Relaxed point defects in AgNa3Y4S4Se4 (C2/m)

Each is one defect in a periodic cell, named by the atoms that it adds and removes. Nearby atoms may have rearranged, and its site needn't be the most stable one. Unless it was free, the lattice is the bulk crystal's, which may come from another functional.

One S vacancy (Ag4Na12S15Se16Y16, charge +2), relaxed in r2SCAN:
63
Lattice="-4.7742 -8.0954 6.5853 -4.7742 8.0954 6.5853 -9.5008 0 -6.6575" pbc="T T T"
S -9.713 -3.973 -1.746
Se -13.058 -2.003 -1.704
S -9.713 -0.001 -1.68
Se -13.058 2.003 -1.703
S -9.713 3.97 -1.746
Se -13.013 -6.085 -1.632
S -2.485 -0.002 -1.576
Se -13.012 6.083 -1.635
Y -10.569 -5.843 -0.225
Y -10.568 5.842 -0.224
Y -3.586 -2.053 0.024
Y -10.73 -1.978 -0.049
Na -7.142 0 -0.037
Y -10.729 1.976 -0.047
Y -3.588 2.051 0.021
Ag -6.783 -3.997 0.172
Ag -6.786 4.005 0.16
S -11.69 -4.096 1.517
S -11.693 4.097 1.516
Se -8.426 -6.108 1.6
Se -8.377 -2.059 1.586
Se -1.225 -2.002 1.646
S -11.685 0 1.569
S -4.569 0 1.568
Se -1.226 1.998 1.644
Se -8.376 2.057 1.586
Se -8.427 6.109 1.602
Na -13.08 -2.005 3.169
Y -9.539 0.002 3.241
Na -13.077 2.009 3.168
Y -9.54 4.045 3.249
Na -5.93 -6.026 3.289
Na -13.153 -5.945 3.319
Y -9.538 -4.048 3.252
Y -2.425 -4.031 3.281
Na -5.977 -1.997 3.296
Y -2.414 -0.001 3.3
Na -5.978 1.997 3.298
Y -2.428 4.025 3.28
Na -13.157 5.951 3.324
Na -5.93 6.018 3.286
Se -10.678 -6.125 4.835
Se -10.675 6.128 4.834
Se -10.708 -2.051 4.898
S -7.39 -0.001 4.948
Se -10.708 2.053 4.899
S -7.383 -4.054 4.981
S -14.554 -0.001 5.043
S -7.386 4.052 4.979
Ag -5.157 -0.018 6.345
Na -11.909 0 6.54
Na -4.791 -4.018 6.608
Y -8.366 -2.014 6.574
Y -8.364 2.011 6.575
Na -4.794 4.017 6.609
S -9.364 -4.051 8.2
S -9.358 -0.002 8.193
S -9.362 4.048 8.202
Se -6.039 -2.012 8.261
Se -6.036 2.005 8.258
Y -7.189 0.002 9.902
Y -14.028 0.002 10.001
Ag -9.784 -0.011 12.935

One S vacancy (Ag4Na12S15Se16Y16, charge +1, atomic moments summing to 0.4 μB), loosely relaxed in r2SCAN:
63
Lattice="-4.7742 -8.0954 6.5853 -4.7742 8.0954 6.5853 -9.5008 0 -6.6575" pbc="T T T"
Y -11.894 -4.049 -3.343
Na -8.372 -2.114 -3.275
Na -8.373 2.112 -3.278
Y -11.9 4.04 -3.346
S -9.729 -4.034 -1.685
Se -13.055 -2.004 -1.702
S -9.72 -0.002 -1.668
Se -13.058 2.001 -1.701
S -9.736 4.031 -1.69
S -2.563 0.007 -1.634
Y -10.632 5.97 -0.126
Y -10.719 -2.015 -0.045
Y -3.583 -2.028 -0.012
Na -7.143 0 -0.043
Y -10.721 2.013 -0.046
Y -3.582 2.029 -0.01
Ag -6.761 -4.005 0.185
S -11.702 -4.085 1.545
S -11.7 4.084 1.545
Se -8.373 -6.059 1.591
Se -8.369 -2.051 1.59
Se -1.233 -2.005 1.648
S -11.678 0 1.558
S -4.566 0 1.572
Se -1.236 2.003 1.646
Se -8.369 2.051 1.589
Se -8.369 6.057 1.59
Na -13.08 -2.001 3.207
Y -16.672 0.002 3.237
Y -9.536 0 3.23
Na -13.078 2 3.209
Na -5.95 -6.059 3.283
Y -9.532 -4.042 3.25
Na -5.968 -2.01 3.286
Y -2.403 0.001 3.3
Na -5.966 2.016 3.281
Y -9.53 4.046 3.251
Na -5.947 6.055 3.283
Se -10.686 -6.1 4.849
Se -17.81 -1.995 4.93
Se -10.691 -2.039 4.898
S -7.376 0.003 4.943
Se -17.812 1.997 4.927
Se -10.689 2.044 4.901
Se -10.684 6.099 4.853
S -7.373 -4.051 4.978
S -14.515 -0.003 4.974
S -7.37 4.052 4.978
Ag -5.157 -0.021 6.352
Na -11.911 0.001 6.541
Y -15.412 2.121 6.457
Na -4.781 -4.039 6.595
Y -8.358 -2.02 6.572
Y -8.353 2.021 6.573
Na -4.782 4.037 6.596
Ag -11.526 -4.096 6.736
S -9.343 -4.049 8.203
Se -6.026 -2.016 8.25
S -9.341 0.001 8.179
Se -6.021 2.009 8.247
S -9.336 4.055 8.204
Y -14.18 -0.004 9.861
Ag -9.847 -0.008 12.911

One S vacancy (Ag4Na12S15Se16Y16, charge -1, atomic moments summing to 0.5 μB), relaxed in r2SCAN:
63
Lattice="-4.7742 -8.0954 6.5853 -4.7742 8.0954 6.5853 -9.5008 0 -6.6575" pbc="T T T"
Ag -7.459 0.029 -5.191
Y -4.87 -0.036 -3.369
S -9.766 -4.02 -1.736
S -9.753 0.001 -1.713
S -2.721 -0.01 -1.713
S -9.772 4.022 -1.72
Y -10.711 -5.968 -0.174
Y -10.757 -2.012 -0.119
Na -7.203 -0.001 -0.086
Y -10.745 2.015 -0.106
Y -10.712 5.978 -0.141
Ag -13.94 0.047 0.135
Ag -6.867 -4.081 0.298
S -11.739 -4.001 1.502
S -11.722 -0.007 1.546
S -4.62 -0.002 1.537
S -11.761 3.99 1.501
Se -8.45 -6.089 1.569
Se -8.417 -2.043 1.564
Se -1.279 -2.014 1.601
Se -8.417 2.044 1.566
Se -1.284 2.013 1.609
Se -8.408 6.042 1.562
Y -9.593 -4.057 3.212
Na -13.144 -2.024 3.202
Y -9.551 0.013 3.225
Y -2.411 -0.008 3.216
Na -13.138 2.023 3.203
Y -9.607 4.052 3.21
Na -13.193 -5.889 3.284
Y -2.429 -4.035 3.252
Na -6.013 -1.987 3.273
Na -6.013 1.993 3.269
Na -13.173 5.908 3.268
Na -5.995 6.108 3.309
Se -10.756 -6.054 4.863
S -7.42 -4.048 4.917
Se -17.825 -2.021 4.851
Se -10.732 -2.029 4.854
Se -3.6 -2 4.903
S -14.539 -0.002 4.918
S -7.432 -0.006 4.922
Se -10.742 2.035 4.872
Se -3.587 2.004 4.892
S -7.422 4.036 4.919
Se -10.759 6.032 4.89
Y -8.368 -6.099 6.512
Na -4.814 -4.071 6.548
Y -8.393 -2.025 6.532
Na -11.99 0 6.495
Y -8.396 2.017 6.526
Na -4.818 4.057 6.549
Y -8.37 6.084 6.514
Ag -11.573 -3.952 6.768
S -9.396 -0.005 8.128
S -9.365 -4.057 8.163
Se -6.058 -1.998 8.181
Se -6.058 1.991 8.183
S -9.367 4.04 8.16
Y -7.198 -4.047 9.835
Y -7.233 -0.004 9.881
Na -10.776 1.96 9.89
Se -8.325 2.026 11.484

One Se vacancy (Ag4Na12S16Se15Y16, charge +2), loosely relaxed in r2SCAN:
63
Lattice="-4.7742 -8.0954 6.5853 -4.7742 8.0954 6.5853 -9.5008 0 -6.6575" pbc="T T T"
Y -11.744 -0.141 -3.537
S -9.762 -4.023 -1.678
Se -13.06 -1.866 -1.737
S -9.787 0.075 -1.673
S -9.822 3.979 -1.671
Se -13.049 6.009 -1.744
S -2.596 -0.001 -1.626
Y -10.716 -6.063 -0.052
Y -10.717 -2.006 -0.057
Na -14.273 4.05 -0.056
Ag -7.15 -4.053 -0.015
Ag -14.261 -0.079 0.027
Na -7.095 -0.006 -0.004
Y -10.723 6.079 -0.049
Y -10.492 2.023 0.087
S -11.715 -4.023 1.537
S -11.696 0.06 1.529
S -11.702 3.997 1.511
Se -8.383 -6.053 1.598
Se -8.385 -2.022 1.599
S -4.507 0.022 1.636
Se -8.384 6.039 1.594
Se -8.295 2.04 1.66
Se -1.235 2.024 1.675
Na -13.079 -6.064 3.232
Y -9.532 -4.045 3.241
Na -13.079 -2.004 3.242
Na -13.064 6.042 3.243
Na -5.981 -6.072 3.261
Na -5.971 -2.03 3.263
Y -9.533 -0.016 3.287
Na -13.1 2.032 3.255
Na -5.995 2.002 3.253
Y -9.527 4.066 3.286
Se -10.693 -6.051 4.919
Se -10.712 -2.043 4.913
S -14.52 -0.007 4.921
Se -17.847 2.022 4.868
Se -10.692 2.043 4.911
Se -10.695 6.061 4.921
S -7.369 -4.034 4.968
S -7.351 0.003 4.958
S -7.334 4.028 4.964
Ag -11.958 -4.035 6.502
Na -4.764 -4.016 6.548
Y -8.382 -2.017 6.55
Ag -19.029 0.008 6.506
Y -8.351 6.06 6.54
Y -8.338 -6.064 6.556
Na -11.926 0.004 6.555
Y -8.361 2.016 6.573
S -16.487 -0.004 8.139
S -9.292 -4.079 8.247
Se -5.97 -1.957 8.182
S -9.335 -0.004 8.173
Se -5.961 1.985 8.174
S -9.312 4.055 8.183
Se -5.948 6.023 8.169
Y -7.055 -3.893 9.723
Na -10.747 -2.016 9.85
Y -14.305 0.001 9.832
Y -7.188 0.026 9.887
Y -7.172 4.031 9.874

One Se vacancy (Ag4Na12S16Se15Y16, charge +1, atomic moments summing to 0.4 μB), loosely relaxed in r2SCAN:
63
Lattice="-4.7742 -8.0954 6.5853 -4.7742 8.0954 6.5853 -9.5008 0 -6.6575" pbc="T T T"
Se -13.052 6.022 -1.751
S -9.769 -4.031 -1.691
Se -13.058 -1.918 -1.731
S -9.761 0.035 -1.671
S -9.767 4.018 -1.695
S -2.631 0.001 -1.644
Y -10.725 -6.059 -0.081
Y -10.714 -2.03 -0.071
Y -10.725 6.073 -0.061
Na -7.131 0 -0.036
Y -10.622 2.025 -0.011
Ag -6.798 -4.035 0.24
Ag -13.954 -0.049 0.236
S -11.713 -4.034 1.527
S -11.692 0.035 1.537
S -11.72 4.015 1.504
Se -8.388 -6.049 1.589
Se -8.383 -2.033 1.586
Se -1.227 -1.997 1.612
S -4.552 0.016 1.617
Se -8.373 2.041 1.607
Se -1.23 2.006 1.629
Se -8.394 6.047 1.589
Na -13.092 -6.074 3.224
Y -9.54 -4.04 3.244
Na -13.097 -2.019 3.229
Y -2.343 -0.038 3.221
Na -5.975 2.024 3.25
Na -5.981 -1.991 3.304
Y -9.528 -0.018 3.278
Na -13.117 2.056 3.272
Y -9.539 4.065 3.262
Na -13.105 6.036 3.261
Na -5.979 6.071 3.26
Y -9.527 8.093 3.254
Se -17.831 2.02 4.837
Se -10.698 -6.048 4.903
Se -10.711 -2.045 4.903
S -14.526 -0.014 4.916
S -7.386 0.006 4.936
Se -10.691 2.043 4.887
Se -10.694 6.058 4.899
S -7.376 -4.044 4.96
S -7.353 4.035 4.954
Ag -12.265 -4.046 6.257
Na -4.79 -4.023 6.529
Y -8.384 -2.024 6.542
Na -11.915 0.002 6.546
Y -8.363 2.01 6.548
Y -8.358 6.081 6.531
Y -8.356 -6.068 6.556
Na -4.772 4.038 6.583
Ag -18.686 0.039 6.696
S -16.47 -0.007 8.143
S -9.285 -4.065 8.229
Se -6.012 -1.999 8.197
S -9.343 -0.006 8.167
Se -5.983 1.98 8.171
S -9.303 4.056 8.189
Y -7.1 -3.983 9.775
Y -7.187 0.013 9.872
Na -10.759 1.99 9.879
Y -7.157 4.047 9.868

One Se vacancy (Ag4Na12S16Se15Y16, charge -1, atomic moments summing to 0.5 μB), loosely relaxed in r2SCAN:
63
Lattice="-4.7742 -8.0954 6.5853 -4.7742 8.0954 6.5853 -9.5008 0 -6.6575" pbc="T T T"
Ag -9.206 0.049 -6.305
Y -11.81 -0.052 -3.378
Y -4.764 -0.028 -3.295
Na -8.334 2.019 -3.341
S -9.758 -4.082 -1.662
Se -13.021 -1.989 -1.731
S -9.621 -0.064 -1.662
Se -5.93 2.023 -1.663
S -9.787 4.012 -1.678
Se -13.077 6.076 -1.683
S -2.636 -0.024 -1.614
Y -10.724 -2.017 -0.06
Y -3.585 -2.041 -0.004
Na -7.155 -0.036 -0.009
Y -10.65 1.955 -0.046
Y -3.6 2.008 0.013
Y -10.739 6.04 -0.042
Ag -6.792 -4.074 0.258
S -11.711 4.001 1.528
Se -8.394 -6.084 1.629
S -11.715 -4.069 1.552
Se -8.376 -2.077 1.62
S -11.667 -0.003 1.555
S -4.555 -0.017 1.62
Se -8.36 2.008 1.63
Se -8.395 6.03 1.627
Se -1.261 2.012 1.658
Na -13.119 -1.985 3.166
Na -13.118 1.973 3.213
Na -6.008 2.035 3.231
Y -16.659 4.021 3.237
Y -9.548 -4.057 3.267
Na -5.965 -1.991 3.347
Y -9.542 -0.038 3.266
Y -9.556 4.018 3.268
Na -13.103 5.973 3.281
Na -5.98 6.039 3.302
Y -2.519 3.971 3.352
Se -10.713 -2.068 4.927
S -14.511 -0.035 4.947
Se -17.83 1.987 4.884
Se -10.708 2.014 4.922
Se -10.698 6.034 4.923
S -7.378 -4.077 4.972
S -7.412 -0.027 4.959
S -7.395 4.022 4.976
Ag -3.801 1.663 5.217
Ag -12.325 -4.03 6.275
Y -15.49 2.015 6.527
Na -4.796 -4.01 6.583
Y -8.348 -2.053 6.604
Na -11.938 -0.032 6.571
Y -8.333 1.975 6.582
Na -4.83 4.056 6.594
S -9.365 -4.086 8.195
S -16.471 -0.024 8.169
S -9.372 -0.024 8.188
Se -6.019 1.982 8.223
S -9.332 4.022 8.213
Se -5.994 6.04 8.222
Se -6.09 -2.111 8.305
Y -7.168 -0.04 9.857
Na -10.756 1.962 9.914

One Na vacancy (Ag4Na11S16Se16Y16, charge -1), relaxed in r2SCAN:
63
Lattice="-4.7742 -8.0954 6.5853 -4.7742 8.0954 6.5853 -9.5008 0 -6.6575" pbc="T T T"
Ag -9.172 0.159 -6.151
Y -11.852 0.014 -3.383
Na -8.32 -1.955 -3.349
Y -4.751 -0.005 -3.32
S -9.73 -4.06 -1.694
Se -13.048 -2.009 -1.74
Se -13.04 2.013 -1.727
S -9.766 4.08 -1.672
S -9.74 -0.029 -1.633
S -2.617 -0.012 -1.645
Ag -7.503 -4.045 -0.267
Y -10.709 -2.022 -0.062
Na -7.176 0 -0.068
Y -10.677 2.024 -0.091
Y -10.737 -6.078 -0.031
Na -14.238 -4.049 -0.044
Y -3.568 -2.017 -0.021
Ag -13.909 -0.007 0.141
S -11.673 -4.018 1.508
S -11.693 4.036 1.542
Se -8.376 -6.059 1.608
Se -8.37 -2.043 1.62
Se -1.225 -2.015 1.625
S -11.687 0.009 1.574
S -4.555 -0.007 1.592
Se -8.367 2.036 1.611
Se -1.251 2.038 1.638
Se -8.366 6.043 1.607
Na -13.096 -2.094 3.235
Na -13.094 2.024 3.234
Y -9.521 4.051 3.246
Na -5.96 -6.074 3.274
Y -9.566 -4.066 3.263
Na -5.958 -2.024 3.272
Y -9.517 -0.003 3.263
Na -5.955 2.025 3.271
Se -10.674 -6.084 4.895
S -7.361 -4.042 4.945
Se -17.822 -1.996 4.858
Se -10.689 -2.033 4.913
S -14.487 0.014 4.919
S -7.393 0 4.943
Se -17.82 2.011 4.853
Se -10.68 2.04 4.909
Se -10.685 6.042 4.913
S -7.355 4.045 4.955
Ag -12.244 -4.203 6.082
Y -15.479 -2.023 6.52
Y -8.349 -6.07 6.559
Y -8.344 -2.036 6.562
Na -11.911 -0.004 6.554
Y -8.341 2.027 6.561
Na -4.767 4.058 6.575
S -16.416 -0.039 8.137
S -9.303 -4.036 8.185
Se -6.002 -1.994 8.207
S -9.33 0.005 8.164
Se -6.007 2.005 8.214
S -9.303 4.045 8.178
Y -7.164 -4.038 9.858
Na -10.731 -2.022 9.857
Y -7.163 -0.006 9.877
Y -7.175 4.05 9.855

One Ag vacancy (Ag3Na12S16Se16Y16, charge -1), relaxed in r2SCAN:
63
Lattice="-4.7742 -8.0954 6.5853 -4.7742 8.0954 6.5853 -9.5008 0 -6.6575" pbc="T T T"
Y -11.885 -4.046 -3.365
Na -8.332 -1.988 -3.4
S -9.709 -4.04 -1.666
Se -13.048 -2.009 -1.701
S -9.716 0.001 -1.652
Se -13.048 2.012 -1.702
S -9.708 4.04 -1.664
S -2.637 -0.001 -1.635
Na -14.272 -4.108 -0.072
Y -10.703 -2.029 -0.063
Y -10.704 2.03 -0.062
Ag -7.132 -4.047 -0.034
Y -3.552 -2.008 -0.009
Na -7.136 0.001 -0.039
Y -3.549 2.008 -0.009
Ag -7.133 4.048 -0.035
S -11.686 -4.045 1.548
S -11.686 4.049 1.548
Se -8.351 -6.05 1.607
Se -8.367 -2.035 1.611
S -11.675 0 1.559
S -4.582 0.001 1.594
Se -8.368 2.034 1.611
Se -8.352 6.048 1.606
Se -1.266 -2.015 1.66
Se -1.264 2.014 1.661
Na -13.104 -6.101 3.193
Y -16.659 -4.047 3.22
Na -13.093 -2.027 3.236
Y -16.665 0 3.241
Na -13.093 2.029 3.235
Na -5.937 -6.103 3.327
Y -9.521 -4.056 3.255
Na -5.952 -2.028 3.277
Y -9.522 0.001 3.256
Y -2.379 0 3.27
Na -5.953 2.027 3.277
Y -9.522 4.056 3.256
Na -5.937 6.099 3.319
Se -10.69 -6.048 4.906
Se -17.778 -2.014 4.851
Se -10.675 -2.034 4.901
S -14.462 0 4.919
Se -17.776 2.016 4.852
Se -10.677 2.036 4.901
Se -10.692 6.051 4.904
S -7.357 -4.048 4.964
S -7.367 0 4.953
S -7.357 4.046 4.964
Y -15.493 -2.008 6.521
Y -15.491 2.01 6.522
Y -8.339 -2.029 6.575
Na -11.91 0 6.552
Ag -4.775 0.001 6.583
Y -8.341 2.028 6.574
Na -4.774 4.109 6.583
S -16.405 0.001 8.146
S -9.334 -4.041 8.176
Se -5.995 -2.011 8.214
S -9.328 0.001 8.165
Se -5.996 2.01 8.214
S -9.336 4.04 8.176
Y -14.296 0.001 9.841

One Y vacancy (Ag4Na12S16Se16Y15, charge -3), relaxed in r2SCAN:
63
Lattice="-4.7742 -8.0954 6.5853 -4.7742 8.0954 6.5853 -9.5008 0 -6.6575" pbc="T T T"
Na -8.319 -2.026 -3.345
S -9.695 -3.782 -1.893
S -9.736 0.044 -1.653
Se -13.048 2.033 -1.725
Se -5.937 2.04 -1.651
S -9.725 4.013 -1.689
S -2.622 -0.003 -1.61
Y -10.72 -2.02 -0.075
Y -10.708 2.025 -0.054
Na -14.169 -4.087 -0.04
Y -3.57 -2.022 -0.019
Na -7.14 -0.065 -0.036
Y -10.693 6.071 -0.033
Ag -9.822 -5.055 0.144
Ag -13.922 0.012 0.209
S -11.679 4.005 1.544
S -11.748 -3.909 1.615
Se -8.415 -2.035 1.622
Se -1.259 -1.966 1.616
S -11.691 0.038 1.581
S -4.581 0.018 1.592
Se -8.368 2.019 1.617
Se -1.251 2.032 1.643
Se -8.333 6.016 1.62
Se -8.266 -6.138 1.786
S -11.721 7.828 1.791
Na -13.045 -6.145 3.086
Y -9.547 -4.075 3.227
Na -5.984 -2.07 3.233
Na -13.094 -2.022 3.239
Y -16.645 0.033 3.246
Na -5.967 -6.069 3.266
Y -2.383 -4.012 3.257
Y -9.522 -0.013 3.28
Y -2.373 0.014 3.251
Na -5.956 2.024 3.274
Y -9.541 4.04 3.297
Y -9.528 8.064 3.289
Na -13.146 2.1 3.392
Se -17.775 -2.007 4.856
Se -10.683 -2.037 4.936
Se -3.579 -1.965 4.929
S -14.452 -0.131 4.865
S -7.383 -0.001 4.946
Se -10.662 2.019 4.905
Se -10.655 6.019 4.933
S -7.374 -4.034 4.972
S -7.333 4.033 4.955
Ag -12.27 -4.052 6.274
Ag -16.442 0.984 6.334
Na -12.02 0.044 6.515
Y -8.321 -6.075 6.559
Y -8.345 -2.022 6.566
Y -8.369 2.034 6.576
Na -4.774 4.115 6.586
S -9.31 -4.042 8.188
Se -6.008 -2.006 8.199
S -9.318 -0.01 8.159
Se -5.979 2.012 8.199
S -9.292 4.057 8.159
Y -7.169 -4.031 9.853
Na -10.704 -1.973 9.903
Se -8.44 2.096 11.334

One Y vacancy (Ag4Na12S16Se16Y15, charge -2, atomic moments summing to 0.7 μB), relaxed in r2SCAN:
63
Lattice="-4.7742 -8.0954 6.5853 -4.7742 8.0954 6.5853 -9.5008 0 -6.6575" pbc="T T T"
Na -8.321 -2.025 -3.346
S -9.719 -3.795 -1.88
S -9.735 0.045 -1.655
Se -13.052 2.03 -1.721
Se -5.935 2.039 -1.656
S -9.717 4.008 -1.695
S -2.614 -0.005 -1.609
Ag -7.493 4.032 -0.302
Y -10.733 -1.988 -0.072
Y -10.709 2.026 -0.054
Na -14.168 -4.086 -0.039
Y -3.57 -2.021 -0.017
Na -7.137 -0.066 -0.033
Y -10.686 6.037 -0.041
Ag -9.83 -5.029 0.164
Ag -13.925 0.021 0.197
S -11.681 4.007 1.547
S -11.731 -3.922 1.604
Se -8.427 -2.04 1.62
Se -1.249 -1.962 1.617
S -11.699 0.041 1.587
S -4.58 0.017 1.589
Se -8.364 2.02 1.607
Se -1.249 2.032 1.643
Se -8.335 6.016 1.62
Se -8.291 -6.138 1.778
S -11.697 7.84 1.775
Na -13.046 -6.145 3.089
Y -2.397 -3.994 3.239
Na -5.987 -2.052 3.232
Na -13.096 -2.022 3.239
Y -16.649 0.011 3.217
Na -5.964 -6.07 3.269
Y -9.544 -4.06 3.258
Y -9.519 -0.003 3.285
Y -2.382 0.019 3.255
Na -5.959 2.025 3.275
Y -9.533 4.024 3.295
Y -9.517 8.053 3.312
Na -13.146 2.098 3.386
Se -17.768 -2.002 4.859
Se -10.696 -2.037 4.938
Se -3.584 -1.964 4.931
S -14.467 -0.116 4.878
S -7.384 -0.005 4.945
Se -10.672 2.021 4.907
Se -10.665 6.012 4.928
S -7.368 -4.034 4.974
S -7.335 4.038 4.961
Ag -16.408 0.969 6.313
Na -12.017 0.04 6.517
Y -8.323 -6.073 6.565
Y -8.346 -2.021 6.567
Y -8.371 2.028 6.561
Na -4.774 4.114 6.581
S -9.305 -4.04 8.189
Se -5.995 -2.007 8.193
S -9.323 -0.007 8.159
Se -5.985 2.014 8.204
S -9.3 4.055 8.156
Y -7.171 -4.034 9.852
Na -10.703 -1.987 9.904
Se -8.409 2.096 11.344

One interstitial S atom (Ag4Na12S17Se16Y16, charge -2), loosely relaxed in r2SCAN:
65
Lattice="-4.7742 -8.0954 6.5853 -4.7742 8.0954 6.5853 -9.5008 0 -6.6575" pbc="T T T"
Se -10.691 -2.021 -5.006
Y -11.864 -0.001 -3.369
Se -6.05 1.569 -1.913
S -9.701 -4.051 -1.68
Se -13.007 -2.024 -1.714
S -9.663 -0.05 -1.696
S -9.622 4.046 -1.746
S -2.579 0.029 -1.586
Se -12.929 1.98 -1.646
Y -10.578 1.994 -0.078
Na -14.188 4.043 -0.063
Y -10.668 -6.055 -0.041
Y -10.665 -2.045 -0.042
Y -3.539 -2.002 -0.009
Na -7.117 -0.18 -0.025
Y -3.837 2.134 0.031
Ag -7.912 4.043 -0.001
Ag -6.749 -4.043 0.231
S -11.749 -4.048 1.532
S -11.594 0.046 1.472
S -11.556 4.047 1.518
Se -8.379 -5.956 1.644
Se -8.377 -2.146 1.647
S -4.583 -0.05 1.636
Se -15.467 2.011 1.578
Se -8.215 1.996 1.601
Se -1.279 1.972 1.587
S -4.448 4.038 2.11
Na -13.103 -6.206 3.059
Na -13.112 -1.895 3.054
Y -16.507 -4.048 3.232
Y -16.642 -0.005 3.218
Y -9.404 0.04 3.17
Na -13.006 2.02 3.211
Y -16.606 4.044 3.24
Y -9.388 4.043 3.229
Na -13.005 6.074 3.212
Na -5.997 -6.005 3.342
Na -5.994 -2.093 3.341
Na -5.874 2.001 3.396
Na -5.876 6.083 3.398
Y -9.763 -4.05 3.512
Se -10.827 -1.573 4.662
Se -17.707 -1.983 4.941
S -14.439 0.046 4.889
Se -17.784 2.02 4.871
Se -10.589 2.116 4.872
Se -10.585 5.975 4.871
S -7.316 -4.046 4.986
S -7.356 -0.033 4.998
S -7.274 4.044 5.019
S -10.326 -4.046 6.089
Ag -5.057 -0.001 6.239
Na -4.845 -4.049 6.541
Y -15.353 -2 6.504
Y -8.616 -2.134 6.619
Na -11.898 0.17 6.555
Y -8.315 2 6.576
S -16.367 -0.05 8.057
Se -12.995 -2 8.189
Se -6.058 -1.977 8.169
S -9.361 0.047 8.22
S -9.274 4.045 8.208
Y -14.176 -0.038 9.759
Ag -9.833 -0.025 12.852

One interstitial S atom (Ag4Na12S17Se16Y16, charge -1, atomic moments summing to 0.7 μB), relaxed in r2SCAN:
65
Lattice="-4.7742 -8.0954 6.5853 -4.7742 8.0954 6.5853 -9.5008 0 -6.6575" pbc="T T T"
Se -10.69 -2.008 -5.009
Y -11.861 -0.009 -3.355
Se -6.045 1.702 -1.947
S -9.699 -4.046 -1.685
Se -13.002 -2.02 -1.71
S -9.67 -0.027 -1.688
Se -12.958 2.005 -1.679
S -9.647 4.052 -1.746
S -2.573 0.012 -1.605
Y -10.629 1.991 -0.066
Na -14.212 4.051 -0.055
Y -10.66 -6.052 -0.048
Y -10.659 -2.042 -0.043
Na -7.129 -0.123 -0.036
Y -3.657 2.035 0.013
Ag -7.938 4.067 -0.002
Ag -6.747 -4.025 0.211
S -11.714 -4.042 1.54
S -11.624 0.031 1.493
S -11.586 4.056 1.516
Se -8.365 -5.963 1.638
Se -8.37 -2.12 1.645
S -4.563 -0.027 1.612
Se -15.465 2.008 1.572
Se -8.283 1.99 1.616
Se -1.25 1.98 1.607
S -4.459 4.148 2.053
Na -13.118 -6.17 3.046
Na -13.109 -1.911 3.085
Y -16.517 -4.034 3.236
Y -16.635 -0.002 3.212
Y -9.46 0.022 3.197
Na -13.018 2.027 3.209
Y -16.601 4.047 3.232
Y -9.431 4.043 3.241
Na -13.011 6.072 3.209
Na -5.962 -6.033 3.309
Na -5.966 -2.062 3.323
Na -5.895 2.017 3.347
Na -5.899 6.132 3.401
Y -9.677 -4.045 3.464
Se -10.788 -1.724 4.728
Se -17.724 -1.984 4.93
S -14.441 0.036 4.893
Se -17.777 2.021 4.872
Se -10.617 2.097 4.883
Se -10.603 6.024 4.871
S -7.301 -4.05 4.971
S -7.366 -0.042 4.991
S -7.295 4.045 5.002
Ag -5.049 0.01 6.238
S -10.314 -4.315 6.317
Y -15.385 -1.989 6.509
Na -11.909 0.139 6.545
Na -4.812 -4.044 6.557
Y -8.559 -2.142 6.601
Y -8.313 1.995 6.575
Y -8.316 6.066 6.585
S -16.385 -0.032 8.072
Se -13.022 -1.995 8.197
Se -6.044 -1.981 8.166
S -9.342 0.023 8.196
S -9.278 4.041 8.205
Y -14.199 -0.03 9.749
Ag -9.815 -0.018 12.853

One interstitial Se atom (Ag4Na12S16Se17Y16, charge -2), relaxed in r2SCAN:
65
Lattice="-4.7742 -8.0954 6.5853 -4.7742 8.0954 6.5853 -9.5008 0 -6.6575" pbc="T T T"
Se -10.685 -2.019 -5.009
Y -11.858 0.002 -3.37
Se -6.034 1.565 -1.923
S -9.647 4.046 -1.754
S -9.697 -4.049 -1.68
Se -12.996 -2.029 -1.718
S -9.665 -0.047 -1.693
Se -12.933 1.98 -1.653
S -2.563 0.021 -1.591
Y -10.61 1.983 -0.075
Na -14.189 4.043 -0.073
Y -10.664 -6.058 -0.042
Y -10.658 -2.041 -0.039
Y -3.535 -2.008 -0.014
Na -7.115 -0.154 -0.026
Y -3.792 2.103 0.039
Ag -8.085 4.035 0.078
S -11.749 -4.049 1.526
S -11.602 0.038 1.474
S -11.582 4.046 1.521
Se -8.367 -5.957 1.632
Se -8.36 -2.145 1.631
S -4.576 -0.057 1.635
Se -15.459 2.01 1.573
Se -8.235 1.984 1.621
Se -1.253 1.962 1.583
S -4.423 4.028 2.117
Na -13.108 -6.188 3.081
Na -13.11 -1.907 3.077
Y -16.49 -4.049 3.213
Y -16.637 0.001 3.215
Y -9.397 0.025 3.167
Na -13.006 2.019 3.214
Y -16.592 4.041 3.231
Y -9.413 4.047 3.241
Na -13.003 6.075 3.213
Na -5.988 -6 3.343
Na -5.985 -2.096 3.344
Na -5.872 2.006 3.384
Na -5.87 6.065 3.377
Y -9.748 -4.045 3.471
Se -10.816 -1.567 4.654
Se -17.71 -1.983 4.928
S -14.444 0.039 4.892
Se -17.775 2.026 4.869
Se -10.591 2.108 4.878
Se -10.588 5.985 4.877
S -7.321 -4.048 4.99
S -7.342 -0.025 4.997
S -7.278 4.041 5.011
Se -10.428 -4.041 6.14
Ag -5.034 0.005 6.217
Na -4.83 -4.048 6.547
Y -15.382 -1.989 6.515
Y -8.567 -2.101 6.621
Na -11.904 0.149 6.552
Y -8.312 2.005 6.578
Ag -11.503 4.051 6.801
S -16.379 -0.037 8.06
Se -13.012 -1.995 8.202
Se -6.033 -1.966 8.171
S -9.357 0.048 8.219
S -9.267 4.047 8.21
Y -14.168 -0.031 9.752
Ag -9.814 -0.02 12.837
